Crystal record: LiAg2NbSeS3 (Cm)

LiAg2NbSeS3 was modelled from LiAg2NbSe4 (P-42m; itself a constructed crystal) by replacing 75% of the Se by S in an ordered pattern.

HSE06: hybrid DFT, gave the structure
r2SCAN: meta-GGA DFT, relaxed for itself
PET-OMat-S: machine-learned potential, relaxed for itself

Computing times, on virtual CPUs of a shared Intel Xeon server
Method | k-points | One run
HSE06 | 3×3×3 | 2.8 min on 1 CPU
r2SCAN | 4×4×4 | 1.7 min on 1 CPU
PBE0 | 3×3×3 | 2.6 min on 1 CPU
PET-OMat-S | n/a | under 1 s on 1 CPU
One run is the wall time to compute the 8-atom cell from scratch, at fixed geometry with those k-points, plus any analysis of its bands, orbitals and charges, which differs between methods. Semilocal runs correct the energies, forces and stresses of HSE06 and PBE0 for a coarse k-mesh, and a single run's time leaves them out.

The formation energy's elemental references include the S8 molecule. The HSE06 k-mesh is coarse, which can put its gap about 0.05 eV off.

The crystal is monoclinic (Cm). Its primitive cell in JSON:
{"lattice_angstrom": [[6.0771, 0.0587, 0.0706], [0.0587, 6.0771, -0.0706], [0.0747, -0.0747, 6.2367]], "species": ["Li", "S", "S", "S", "Se", "Nb", "Ag", "Ag"], "fractional": [[0.0069, 0.9931, 0.0025], [0.2138, 0.2048, 0.2736], [0.2129, 0.7871, 0.7159], [0.7952, 0.7862, 0.2736], [0.7702, 0.2298, 0.7421], [0.0005, 0.9995, 0.4987], [0.5001, 0.9995, 0.4968], [0.0005, 0.4999, 0.4968]]}

At 0 K, HSE06 finds no imaginary vibration at the zone centre.

Band gap (eV): HSE06 gives 2.34, r2SCAN gives 1.65
Formation energy (eV/atom): HSE06 gives −0.815, r2SCAN gives −0.814, PET-OMat-S gives −0.707
Volume per atom (Å³): HSE06 gives 28.78, r2SCAN gives 28.05, PET-OMat-S gives 28.46
Bulk modulus (GPa): PET-OMat-S gives 18

In HSE06 the gap is indirect. PBE0 typically makes a semiconductor's gap 0.5 eV too wide. The hybrid PBE0 in a DFT program disagrees on the band gap, giving 3.08 eV.